Relaxed point defects in Bi2Mg4O9 (P-3c1)

Each is one defect in a periodic cell, named by the atoms that it adds and removes. Nearby atoms may have rearranged, and its site needn't be the most stable one. Unless it was free, the lattice is the bulk crystal's, which may come from another functional.

One Mg vacancy (Bi16Mg31O72), relaxed in r2SCAN:
119
Lattice="-10.5745 0 0 5.2872 -9.1578 0 -15.8617 9.1578 14.2295" pbc="T T T"
Mg 0.002 -6.138 0.186
Mg -2.624 -1.52 0.234
Mg -5.24 -6.11 0.257
Mg -7.901 -1.527 0.255
O -1.784 -6.297 1.127
O -4.201 -7.634 1.163
O 1.099 -7.57 1.197
O -7.061 -6.255 1.213
O 0.706 -4.462 1.182
O -4.49 -4.436 1.209
O -1.551 -3.01 1.156
O -9.704 -1.727 1.216
O -4.45 -1.689 1.195
O -7.124 0.128 1.184
O -1.846 0.136 1.156
O -6.81 -3.073 1.297
Bi -8.016 -4.6 1.913
Bi -2.573 -4.595 1.941
Bi -10.55 -0.019 2.024
Bi -5.251 0.021 2.005
Mg -10.562 -3.027 2.692
Mg -5.167 -3.02 2.731
Mg -13.154 1.504 2.672
Mg -7.917 1.519 2.658
O -3.291 -5.909 3.458
O -0.991 -4.561 3.543
O -3.309 -3.166 3.499
O -11.36 1.283 3.505
O -6.028 1.394 3.544
O -8.519 -5.904 3.563
O -8.515 -3.291 3.556
O -11.303 -1.385 3.569
O -6.052 -1.338 3.568
O -8.959 0.016 3.566
O -3.695 0.014 3.558
O -5.683 -4.41 4.357
Mg 0.053 -6.064 4.455
Mg -7.937 -1.499 4.493
Mg -2.576 -1.499 4.455
Bi -2.664 -4.611 4.989
Bi -5.285 0.026 5.106
Bi -10.559 0.156 5.108
Bi -7.82 -4.612 5.223
O -4.862 -4.453 5.562
O -9.766 -4.695 5.904
O -12.457 -2.942 5.926
O -9.555 -1.483 5.92
O -4.237 -1.52 5.934
O -12.443 -0.137 5.931
O -7.147 -0.113 5.946
O -15.062 1.726 5.928
O -6.89 3.049 5.919
O -7.187 -2.818 5.999
O -9.709 1.672 6.107
O -12.317 2.99 6.171
Mg -10.581 -3.028 6.834
Mg -5.368 -2.917 6.908
Mg -13.287 1.468 6.935
Mg -7.91 1.535 6.908
Mg -13.224 -1.533 7.339
Mg -10.66 2.999 7.292
Mg -7.988 -1.492 7.375
Mg -15.868 3.085 7.357
O -14.31 -3.038 8.249
O -8.789 2.955 8.235
O -9.008 -3.022 8.313
O -11.407 -1.699 8.308
O -6.147 -1.668 8.341
O -14.004 0.112 8.325
O -16.931 1.589 8.329
O -16.628 4.733 8.301
O -11.34 4.731 8.281
O -8.675 0.144 8.374
O -11.672 1.547 8.354
O -14.109 2.859 8.391
Bi -15.88 0.018 9.135
Bi -10.581 -0.002 9.116
Bi -18.511 4.595 9.095
Bi -13.224 4.568 9.098
Mg -18.518 1.529 9.806
Mg -13.219 1.521 9.819
Mg -21.159 6.104 9.785
Mg -15.859 6.105 9.773
O -15.08 -1.366 10.679
O -9.793 -1.361 10.682
O -17.431 0.001 10.699
O -12.139 -0.004 10.69
O -15.074 1.345 10.693
O -9.791 1.365 10.682
O -17.724 3.224 10.656
O -12.419 3.225 10.675
O -20.072 4.585 10.665
O -14.779 4.585 10.684
O -17.728 5.944 10.655
O -12.436 5.936 10.67
Mg -15.856 3.049 11.54
Mg -13.212 -1.526 11.561
Mg -7.934 -1.535 11.568
Mg -10.564 3.056 11.569
Bi -15.857 -0.024 12.242
Bi -10.565 0.005 12.234
Bi -18.495 4.579 12.212
Bi -13.199 4.573 12.215
O -19.256 -0.155 13.039
O -13.976 -0.143 13.044
O -16.673 1.683 13.027
O -11.382 1.706 13.042
O -19.548 3.023 13.034
O -16.611 4.442 13.013
O -19.309 6.27 13.041
O -16.904 7.597 13.035
O -14.25 3.02 13.053
O -21.905 4.443 13.058
O -14.003 6.247 13.089
O -22.195 7.571 13.064
Mg -18.495 1.512 13.981
Mg -13.194 1.511 13.986
Mg -21.112 6.086 14.013
Mg -15.855 6.114 13.975

One interstitial Cl atom (Bi16ClMg32O72, charge -1), loosely relaxed in r2SCAN:
121
Lattice="10.5745 0 0 5.2872 9.1578 0 0 0 14.2295" pbc="T T T"
Mg 10.597 3.054 0.187
O 3.034 3.67 0.176
Mg 13.237 7.642 0.242
Mg 7.96 7.667 0.244
O 6.138 4.803 1.074
O 8.734 0.144 1.191
O 3.414 0.179 1.233
O 6.459 1.412 1.15
O 1.152 1.63 1.235
O 8.772 2.865 1.182
O 11.236 4.727 1.24
O 3.76 6.24 1.245
O 8.995 6.184 1.2
O 11.429 7.424 1.204
O 6.159 7.489 1.195
Bi 0.038 0.031 2.004
Bi 7.96 4.582 1.992
Bi 13.175 4.679 1.973
Cl 4.439 2.845 2.059
Bi 10.6 9.102 2.068
Mg 7.948 1.502 2.662
Mg 10.55 6.085 2.675
Mg 5.305 6.153 2.669
Mg 2.616 1.436 2.832
O 1.888 3.236 3.546
O 9.819 1.374 3.562
O 7.136 3.199 3.556
O 9.503 4.555 3.572
O 7.152 5.927 3.564
O 12.377 5.973 3.584
O 9.801 7.713 3.601
O 15.08 7.827 3.569
O 6.867 9.107 3.605
O 12.172 9.143 3.603
O 4.209 4.803 3.728
O 4.456 1.168 3.795
Mg 5.262 3.038 4.503
Mg 10.597 3.054 4.456
Mg 7.949 7.596 4.498
Mg 13.236 7.618 4.468
Bi 7.928 4.547 5.114
Bi 13.223 4.614 5.139
Bi 5.28 9.136 5.136
Bi 10.591 9.086 5.217
O 11.425 1.691 5.92
O 3.697 3.008 5.943
O 9.008 2.984 5.931
O 11.321 4.422 5.931
O 6.339 7.56 5.949
O 13.961 9.016 5.948
O 6.118 1.68 5.985
O 6.049 4.413 5.962
O 8.755 6.244 5.959
O 14.033 6.307 5.998
O 11.665 7.52 5.976
O 8.679 8.959 6.012
Mg 2.656 1.512 6.9
Mg 7.931 1.52 6.894
Mg 5.28 6.077 6.906
Mg 10.576 6.064 6.918
Mg 5.281 3.037 7.377
Mg 10.597 3.028 7.356
Mg 7.924 7.613 7.375
Mg 13.22 7.604 7.391
O 1.892 0.122 8.31
O 7.179 0.117 8.311
O 4.225 1.552 8.322
O 9.512 1.551 8.288
O 1.827 2.871 8.316
O 7.11 2.859 8.307
O 4.528 4.694 8.332
O 9.844 4.689 8.307
O 6.864 6.148 8.306
O 12.151 6.132 8.326
O 4.46 7.426 8.321
O 9.746 7.425 8.323
Bi 7.945 4.578 9.096
Bi 5.284 9.135 9.115
Bi 10.575 9.136 9.136
Bi 13.212 4.578 9.206
Mg 2.636 1.522 9.783
Mg 7.943 1.514 9.775
Mg 5.274 6.092 9.81
Mg 10.598 6.093 9.804
O 11.335 1.344 10.622
O 8.724 3.214 10.648
O 6.402 4.583 10.62
O 3.719 0.007 10.691
O 6.089 1.363 10.66
O 3.432 3.175 10.689
O 11.646 4.598 10.694
O 3.438 5.92 10.698
O 8.737 5.951 10.663
O 6.087 7.785 10.682
O 11.36 7.793 10.692
O 14.28 9.134 10.666
Mg 5.311 3.079 11.438
Mg 10.558 3.068 11.479
Mg 7.949 7.64 11.572
Mg 13.225 7.568 11.583
Bi 5.309 0.027 12.241
Bi 10.579 0.015 12.212
Bi 7.944 4.597 12.209
Bi 2.685 4.466 12.392
O 11.996 2.837 12.799
O 4.762 4.573 12.781
O 9.715 1.683 13.045
O 4.463 1.754 13.028
O 6.931 2.964 12.974
O 9.821 4.459 13.04
O 7.154 6.328 13.017
O 7.183 9.033 13.049
O 12.492 8.998 13.025
O 12.419 6.251 13.078
O 9.533 7.622 13.069
O 14.809 7.613 13.052
Mg 2.61 1.584 13.934
Mg 7.956 1.496 13.986
Mg 10.586 6.111 14.011
Mg 5.328 6.165 13.953
Mg 5.36 3.194 14.209

One interstitial Cl atom (Bi16ClMg32O72, charge +1), loosely relaxed in r2SCAN:
121
Lattice="10.5745 0 0 5.2872 9.1578 0 0 0 14.2295" pbc="T T T"
Mg 5.288 3.072 0.21
Mg 10.584 3.08 0.209
Mg 7.939 7.641 0.216
Mg 13.219 7.645 0.206
O 8.669 0.172 1.137
O 8.764 2.884 1.143
O 3.389 0.138 1.214
O 1.091 1.613 1.169
O 6.363 1.612 1.171
O 3.488 2.888 1.184
O 6.035 4.735 1.158
O 11.34 4.733 1.182
O 3.717 6.174 1.166
O 8.998 6.167 1.184
O 6.12 7.473 1.172
O 11.413 7.474 1.158
Bi 10.567 0.047 1.909
Bi 5.313 0.029 1.971
Bi 2.663 4.599 1.993
Bi 7.936 4.571 1.952
Mg 2.655 1.56 2.649
Mg 7.913 1.559 2.612
Mg 5.257 6.148 2.569
Mg 10.608 6.114 2.617
O 9.782 1.552 3.44
O 6.871 0.045 3.541
O 1.889 3.244 3.541
O 7.15 3.238 3.547
O 9.497 4.628 3.535
O 7.15 5.943 3.474
O 9.89 7.795 3.508
O 14.98 7.96 3.476
O 1.518 0.057 3.559
O 4.497 1.362 3.559
O 4.252 4.626 3.565
O 12.452 5.958 3.553
Mg 8.102 7.715 4.21
Mg 10.622 3.192 4.403
Mg 13.188 7.653 4.442
Mg 5.294 3.054 4.461
Bi 10.405 0.299 5.012
Bi 5.303 0.008 5.114
Bi 7.974 4.532 5.132
Bi 2.663 4.594 5.113
Cl 6.183 6.879 5.177
O 6.106 1.699 5.939
O 11.445 1.819 5.872
O 3.715 3.014 5.929
O 9.037 2.952 5.902
O 11.332 4.48 5.907
O 8.789 6.284 5.894
O 11.645 7.587 5.921
O 8.643 8.975 5.858
O 13.886 9.065 5.882
O 6.085 4.318 5.987
O 14.039 6.277 5.995
O 5.998 8.031 6.44
Mg 2.642 1.51 6.868
Mg 7.907 1.533 6.912
Mg 10.587 6.107 6.881
Mg 5.152 5.944 7.118
Mg 10.583 3.059 7.346
Mg 5.285 2.984 7.384
Mg 7.982 7.64 7.392
Mg 13.194 7.625 7.378
O 1.911 0.137 8.336
O 7.181 0.134 8.308
O 4.209 1.524 8.282
O 9.531 1.528 8.261
O 7.11 2.848 8.324
O 1.81 2.859 8.295
O 9.802 4.711 8.277
O 12.142 6.128 8.315
O 6.846 6.154 8.283
O 9.766 7.442 8.297
O 4.54 4.607 8.404
O 4.359 7.368 8.442
Bi 7.918 4.578 9.109
Bi 13.187 4.552 9.148
Bi 5.281 9.11 9.108
Bi 10.581 9.148 9.127
Mg 2.633 1.51 9.783
Mg 7.942 1.521 9.788
Mg 10.565 6.098 9.779
Mg 5.264 6.093 9.894
O 9.003 0.002 10.674
O 6.072 1.363 10.67
O 11.349 1.353 10.66
O 3.402 3.195 10.694
O 8.72 3.22 10.663
O 6.359 4.575 10.68
O 11.62 4.575 10.68
O 8.707 5.944 10.656
O 13.98 5.923 10.703
O 6.083 7.786 10.69
O 11.356 7.789 10.675
O 9.005 9.154 10.677
Mg 10.572 3.045 11.554
Mg 5.276 3.051 11.56
Mg 7.936 7.634 11.57
Mg 13.216 7.634 11.558
Bi 5.287 0.004 12.235
Bi 10.578 0.013 12.224
Bi 7.94 4.58 12.227
Bi 13.204 4.578 12.246
O 9.752 1.721 13.034
O 6.863 3.015 13.027
O 12.148 3.003 13.043
O 4.535 4.448 13.033
O 9.834 4.457 13.032
O 7.111 6.29 13.034
O 12.387 6.296 13.043
O 9.505 7.593 13.04
O 14.8 7.595 13.032
O 7.181 9.03 13.048
O 12.471 9.03 13.026
O 4.464 1.709 13.05
Mg 2.654 1.533 13.983
Mg 7.931 1.542 13.951
Mg 5.293 6.114 13.951
Mg 10.578 6.122 13.976

One interstitial Cl atom (Bi16ClMg32O72, charge +3), loosely relaxed in r2SCAN:
121
Lattice="10.5745 0 0 5.2872 9.1578 0 0 0 14.2295" pbc="T T T"
Mg 10.595 3.004 0.211
Mg 7.918 7.585 0.217
Mg 13.252 7.594 0.165
O 6.421 1.328 0.967
O 8.709 0.1 1.153
O 3.404 0.176 1.196
O 1.133 1.552 1.161
O 8.734 2.835 1.163
O 5.997 4.586 1.174
O 11.251 4.664 1.238
O 3.722 6.141 1.22
O 8.984 6.149 1.225
O 11.464 7.286 1.201
O 6.122 7.387 1.206
O 3.703 3.018 1.344
Bi 10.612 8.995 1.869
Bi 7.944 4.543 1.995
Bi 5.298 9.131 1.971
Bi 13.07 4.791 2.151
Cl 5.045 2.957 2.346
Mg 7.959 1.478 2.602
Mg 2.502 1.511 2.671
Mg 10.459 6.108 2.721
Mg 5.272 6.169 2.715
O 4.487 1.72 3.343
O 6.772 0.037 3.527
O 9.798 1.365 3.513
O 7.02 3.146 3.499
O 9.737 7.907 3.537
O 6.845 9.152 3.54
O 12.446 3.263 3.564
O 9.453 4.537 3.565
O 7.127 5.896 3.553
O 15.05 7.821 3.558
O 4.094 4.819 3.735
O 12.265 6.03 3.661
Mg 10.555 3.035 4.449
Mg 7.884 7.658 4.45
Mg 13.235 7.645 4.486
Mg 5.251 3.19 4.775
Bi 10.543 0.017 5.119
Bi 7.942 4.615 5.148
Bi 10.622 9.091 5.182
Bi 13.139 4.636 5.256
O 8.678 9.098 5.829
O 6.063 1.708 5.924
O 11.392 1.729 5.896
O 8.958 2.996 5.895
O 11.227 4.44 5.932
O 8.77 6.346 5.884
O 11.656 7.538 5.946
O 6.346 7.607 5.908
O 13.921 9.041 5.897
O 3.675 3.067 6.006
O 6.075 4.472 6.017
O 14.026 6.331 5.996
Mg 2.626 1.545 6.897
Mg 7.916 1.528 6.894
Mg 5.282 6.138 6.922
Mg 10.542 6.103 6.926
Mg 10.555 3.037 7.376
Mg 7.91 7.638 7.36
Mg 13.223 7.63 7.403
Mg 5.268 3.05 7.497
O 1.896 0.141 8.272
O 7.16 0.132 8.268
O 4.208 1.546 8.31
O 9.503 1.554 8.281
O 1.799 2.867 8.293
O 7.101 2.852 8.308
O 4.53 4.726 8.326
O 9.805 4.711 8.282
O 12.135 6.13 8.302
O 6.871 6.157 8.293
O 9.726 7.449 8.268
O 4.463 7.455 8.307
Bi 0.011 0 9.103
Bi 7.923 4.578 9.1
Bi 13.204 4.566 9.122
Bi 10.57 9.129 9.104
Mg 2.649 1.497 9.773
Mg 7.942 1.505 9.767
Mg 5.285 6.1 9.782
Mg 10.574 6.069 9.788
O 6.082 1.323 10.64
O 8.746 3.203 10.641
O 6.376 4.572 10.648
O 11.361 7.753 10.647
O 0.81 1.331 10.671
O 3.43 3.187 10.652
O 11.651 4.545 10.688
O 3.434 5.914 10.671
O 8.731 5.925 10.675
O 6.093 7.769 10.656
O 9.008 9.119 10.672
O 14.296 9.131 10.651
Mg 5.304 3.027 11.414
Mg 10.595 3.01 11.548
Mg 13.222 7.589 11.523
Mg 7.941 7.595 11.553
Bi 2.672 4.546 12.218
Bi 7.97 4.541 12.196
Bi 5.287 9.098 12.189
Bi 10.601 9.113 12.196
O 6.947 2.909 12.919
O 4.438 1.661 12.988
O 9.812 1.662 13.03
O 4.581 4.4 12.995
O 9.847 4.388 13.048
O 14.812 7.53 13.025
O 7.169 8.919 13.032
O 12.506 8.942 12.974
O 12.23 2.99 13.117
O 7.13 6.198 13.088
O 12.412 6.224 13.062
O 9.538 7.58 13.093
Mg 2.626 1.392 13.856
Mg 8.004 1.439 13.879
Mg 10.585 6.047 13.96
Mg 5.288 6.061 13.952
Mg 5.427 2.956 14.128

One interstitial Cl atom (Bi16ClMg32O72, charge +5), loosely relaxed in r2SCAN:
121
Lattice="10.5745 0 0 5.2872 9.1578 0 0 0 14.2295" pbc="T T T"
Mg 10.574 3.052 0.245
Mg 5.298 3.153 0.256
Mg 7.838 7.592 0.255
Mg 13.3 7.57 0.256
Bi 5.287 0.001 0.862
O 3.282 0.095 1.229
O 8.63 0.153 1.199
O 1.025 1.549 1.176
O 6.372 1.689 1.229
O 3.484 2.82 1.198
O 8.761 2.919 1.174
O 11.366 4.69 1.176
O 6.075 4.762 1.175
O 3.731 6.094 1.176
O 9.035 6.186 1.197
O 11.497 7.372 1.229
O 6.057 7.459 1.175
Bi 2.674 4.539 2.012
Bi 7.95 4.626 2.01
Bi 15.813 9.151 2.01
Mg 2.555 1.496 2.596
Mg 7.95 1.619 2.595
Mg 10.645 6.043 2.595
Mg 5.288 6.106 2.659
O 4.662 1.245 3.36
O 9.81 7.997 3.358
O 11.962 9.077 3.358
O 1.543 0.005 3.564
O 9.734 1.365 3.557
O 1.882 3.167 3.558
O 7.166 3.239 3.563
O 4.248 4.54 3.559
O 9.535 4.624 3.557
O 12.441 5.914 3.564
O 7.165 5.987 3.558
O 15.027 7.79 3.559
Cl 5.287 0.002 3.885
Mg 10.575 3.053 4.448
Mg 5.358 3.113 4.503
Mg 13.237 7.541 4.503
Mg 7.843 7.662 4.503
Bi 10.51 0.004 5.101
Bi 2.672 4.52 5.099
Bi 7.967 4.633 5.099
O 6.2 1.719 5.849
O 11.608 7.507 5.849
O 8.63 9.087 5.849
O 11.333 1.694 5.94
O 3.76 2.955 5.915
O 9.02 3.076 5.94
O 11.373 4.387 5.94
O 6.08 4.461 5.934
O 14.042 6.24 5.934
O 8.781 6.357 5.913
O 6.315 7.613 5.935
O 13.896 9.003 5.915
Bi 5.287 0.002 6.483
Mg 2.541 1.565 6.842
Mg 8.017 1.598 6.843
Mg 10.594 5.996 6.842
Mg 5.288 6.106 6.855
Mg 5.361 3.138 7.332
Mg 13.256 7.525 7.332
Mg 7.821 7.653 7.332
Mg 10.575 3.053 7.371
O 6.936 0.06 8.055
O 4.413 1.396 8.053
O 9.804 7.701 8.055
O 1.895 0.159 8.347
O 9.466 1.559 8.313
O 1.85 2.841 8.312
O 7.12 2.862 8.348
O 4.56 4.707 8.297
O 9.833 4.76 8.311
O 12.135 6.141 8.346
O 6.865 6.175 8.296
O 4.44 7.436 8.296
Bi 2.677 4.557 9.109
Bi 7.936 4.62 9.109
Bi 15.825 9.141 9.107
Bi 5.287 0.001 9.325
Mg 5.287 6.106 9.744
Mg 2.492 1.554 9.833
Mg 8.03 1.643 9.832
Mg 10.626 5.962 9.831
O 3.672 0.014 10.713
O 6.106 1.393 10.713
O 11.272 1.36 10.672
O 3.484 3.133 10.665
O 8.758 3.295 10.672
O 11.691 4.505 10.672
O 6.404 4.651 10.656
O 3.467 5.868 10.656
O 8.765 6.03 10.665
O 5.99 7.801 10.656
O 11.371 7.753 10.712
O 14.188 9.155 10.666
Mg 5.342 3.197 11.514
Mg 13.314 7.514 11.516
Mg 7.78 7.609 11.514
Mg 10.574 3.053 11.592
Bi 5.287 0.001 12.167
Bi 10.532 0.018 12.228
Bi 2.649 4.534 12.227
Bi 7.968 4.607 12.228
O 9.719 1.725 13.034
O 6.852 3.028 12.986
O 12.151 2.976 13.032
O 4.548 4.403 13.021
O 9.854 4.456 13.033
O 7.13 6.318 13.021
O 12.413 6.287 12.987
O 14.757 7.596 13.022
O 7.169 9.002 12.986
O 4.522 1.474 13.365
O 9.68 7.757 13.363
O 12.236 9.083 13.362
Mg 2.542 1.501 14.005
Mg 7.959 1.629 14.004
Mg 10.649 6.029 14.005
Mg 5.287 6.106 13.972

One interstitial Cl atom (Bi16ClMg32O72, charge +2, atomic moments summing to 0.9 μB), loosely relaxed in r2SCAN:
121
Lattice="10.5745 0 0 5.2872 9.1578 0 0 0 14.2295" pbc="T T T"
Mg 5.285 3.062 0.204
Mg 10.596 3.074 0.208
Mg 7.944 7.644 0.214
Mg 13.223 7.639 0.206
O 8.776 2.863 1.145
O 6.036 4.725 1.137
O 3.394 0.134 1.227
O 8.673 0.161 1.157
O 1.095 1.606 1.191
O 6.37 1.615 1.187
O 3.495 2.876 1.193
O 11.349 4.731 1.181
O 3.726 6.168 1.165
O 9.019 6.172 1.173
O 6.123 7.464 1.175
O 11.424 7.469 1.163
Bi 10.576 0.033 1.923
Bi 7.945 4.571 1.896
Bi 5.322 0.024 1.974
Bi 2.672 4.593 1.987
Mg 5.271 6.121 2.529
Mg 7.924 1.553 2.615
Mg 10.629 6.122 2.607
Mg 2.661 1.546 2.653
O 7.203 5.936 3.418
O 9.791 1.533 3.452
O 1.923 3.237 3.548
O 7.174 3.257 3.546
O 9.556 4.594 3.493
O 9.908 7.801 3.518
O 14.996 7.936 3.512
O 1.518 0.023 3.592
O 6.877 0.058 3.562
O 4.501 1.37 3.566
O 4.263 4.637 3.564
O 12.462 5.954 3.557
Mg 8.125 7.718 4.225
Mg 5.287 3.069 4.41
Mg 10.68 3.153 4.384
Mg 13.179 7.652 4.453
Bi 10.4 0.268 5.019
Bi 5.31 0.045 5.118
Bi 8.083 4.519 5.066
Bi 2.673 4.607 5.118
Cl 6.162 6.704 5.089
O 6.109 1.78 5.936
O 11.445 1.783 5.887
O 9.061 2.931 5.89
O 3.735 3.032 5.927
O 6.13 4.406 5.949
O 11.329 4.471 5.894
O 8.786 6.287 5.873
O 11.637 7.617 5.935
O 8.648 8.969 5.864
O 13.881 9.075 5.906
O 14.03 6.3 6.006
O 5.932 7.807 6.343
Mg 2.645 1.512 6.871
Mg 7.9 1.553 6.926
Mg 10.591 6.112 6.89
Mg 5.089 6.037 7.205
Mg 5.234 2.996 7.426
Mg 10.585 3.06 7.36
Mg 7.971 7.633 7.415
Mg 13.171 7.648 7.405
O 1.869 0.127 8.292
O 7.157 0.164 8.302
O 4.19 1.517 8.28
O 9.508 1.552 8.272
O 1.81 2.86 8.287
O 7.086 2.893 8.284
O 9.789 4.718 8.262
O 12.132 6.134 8.315
O 6.828 6.167 8.297
O 9.757 7.44 8.297
O 4.518 4.628 8.406
O 4.334 7.413 8.473
Bi 7.908 4.597 9.113
Bi 10.566 9.146 9.14
Bi 15.841 9.149 9.134
Bi 13.17 4.557 9.158
Mg 2.626 1.512 9.779
Mg 7.922 1.531 9.797
Mg 10.561 6.102 9.786
Mg 5.257 6.105 9.93
O 8.993 0.019 10.689
O 6.059 1.37 10.666
O 11.352 1.362 10.665
O 3.396 3.198 10.69
O 8.712 3.224 10.653
O 6.352 4.576 10.68
O 11.611 4.576 10.684
O 13.969 5.924 10.707
O 8.705 5.95 10.655
O 6.076 7.803 10.695
O 11.355 7.792 10.674
O 8.993 9.156 10.674
Mg 10.563 3.047 11.556
Mg 5.268 3.052 11.562
Mg 7.932 7.637 11.573
Mg 13.212 7.638 11.563
Bi 5.286 0.007 12.232
Bi 10.579 0.015 12.234
Bi 7.933 4.581 12.217
Bi 13.198 4.577 12.252
O 9.752 1.722 13.045
O 6.864 3.014 13.03
O 12.145 2.998 13.047
O 4.53 4.44 13.031
O 9.824 4.451 13.039
O 7.113 6.291 13.036
O 12.388 6.297 13.045
O 9.505 7.596 13.039
O 14.798 7.597 13.036
O 12.466 9.028 13.034
O 4.462 1.707 13.055
O 7.18 9.03 13.059
Mg 7.929 1.535 13.947
Mg 5.289 6.109 13.925
Mg 2.656 1.531 13.984
Mg 10.583 6.122 13.962

One interstitial Cl atom (Bi16ClMg32O72, charge +4, atomic moments summing to 0.9 μB), loosely relaxed in r2SCAN:
121
Lattice="10.5745 0 0 5.2872 9.1578 0 0 0 14.2295" pbc="T T T"
Mg 13.167 7.655 0.14
Mg 10.587 3.042 0.18
Mg 5.25 3.086 0.226
Mg 7.877 7.687 0.193
O 11.352 7.522 1.016
O 11.302 4.726 1.097
O 8.931 6.169 1.11
O 3.382 0.152 1.208
O 8.528 0.16 1.177
O 6.329 1.664 1.227
O 8.802 2.836 1.213
O 3.441 2.894 1.173
O 3.647 6.198 1.186
O 6.056 7.503 1.206
O 1.057 1.542 1.297
O 6.017 4.799 1.279
Bi 10.397 0.022 1.923
Bi 7.959 4.548 1.881
Bi 5.299 0.034 1.969
Bi 13.175 4.593 1.959
Mg 10.58 6.186 2.239
Mg 2.694 1.574 2.589
Mg 5.156 6.194 2.601
Mg 7.867 1.567 2.654
O 9.784 1.418 3.523
O 12.439 3.247 3.53
O 7.136 3.395 3.543
O 4.166 4.655 3.533
O 9.95 7.706 3.504
O 6.835 0.059 3.552
O 4.458 1.365 3.554
O 9.458 4.751 3.58
O 12.249 5.969 3.556
O 15.058 7.897 3.562
O 7.016 6.375 3.67
O 7.067 8.812 3.698
Mg 5.231 3.087 4.412
Mg 10.608 3.091 4.359
Mg 13.16 7.644 4.381
Cl 7.509 7.607 4.453
Mg 10.497 6.163 4.713
Bi 5.246 0.062 5.115
Bi 2.657 4.592 5.114
Bi 7.942 4.446 5.248
Bi 10.241 0.23 5.295
O 6.578 7.531 5.685
O 11.496 1.889 5.835
O 11.254 4.607 5.837
O 6.08 1.789 5.883
O 9.04 2.861 5.876
O 3.717 3.043 5.912
O 5.998 4.498 5.857
O 14.035 6.339 5.869
O 11.452 7.476 5.891
O 13.578 9.038 5.875
O 8.913 6.111 6.002
O 8.74 9.061 6.065
Mg 2.649 1.566 6.909
Mg 5.226 6.043 6.929
Mg 7.801 1.523 6.954
Mg 10.589 6.085 7.241
Mg 10.571 3.047 7.38
Mg 5.247 3.059 7.391
Mg 13.161 7.641 7.363
Mg 8.013 7.653 7.437
O 4.5 7.527 8.119
O 1.846 0.152 8.229
O 9.492 1.521 8.192
O 6.87 6.155 8.229
O 7.11 0.141 8.308
O 4.193 1.605 8.325
O 1.809 2.918 8.278
O 7.092 2.923 8.253
O 4.518 4.734 8.293
O 9.835 4.652 8.383
O 12.185 6.185 8.375
O 9.722 7.431 8.424
Bi 10.562 0.013 9.104
Bi 7.915 4.597 9.137
Bi 5.242 0.031 9.156
Bi 13.217 4.588 9.155
Mg 7.895 1.533 9.794
Mg 2.62 1.551 9.79
Mg 5.279 6.114 9.781
Mg 10.566 6.126 9.944
O 8.983 0.005 10.629
O 11.329 1.385 10.645
O 6.051 7.807 10.638
O 3.677 0.038 10.683
O 6.051 1.395 10.681
O 3.418 3.226 10.69
O 8.673 3.22 10.674
O 6.331 4.596 10.662
O 11.639 4.582 10.705
O 3.438 5.95 10.668
O 8.681 5.959 10.69
O 11.335 7.832 10.703
Mg 13.201 7.645 11.527
Mg 5.272 3.069 11.57
Mg 10.54 3.063 11.552
Mg 7.9 7.666 11.553
Bi 5.265 0.034 12.24
Bi 10.549 0.02 12.198
Bi 7.888 4.608 12.225
Bi 13.21 4.576 12.243
O 12.135 3.002 13.05
O 9.782 4.435 13.03
O 7.063 6.313 13.05
O 12.381 6.306 12.991
O 9.451 7.618 13.008
O 14.77 7.626 13.035
O 7.139 9.047 13.036
O 12.455 9.061 13.009
O 4.45 1.737 13.062
O 9.733 1.702 13.067
O 6.844 3.068 13.101
O 4.523 4.468 13.071
Mg 10.55 6.131 13.779
Mg 2.64 1.529 13.949
Mg 7.888 1.545 13.943
Mg 5.251 6.153 13.941
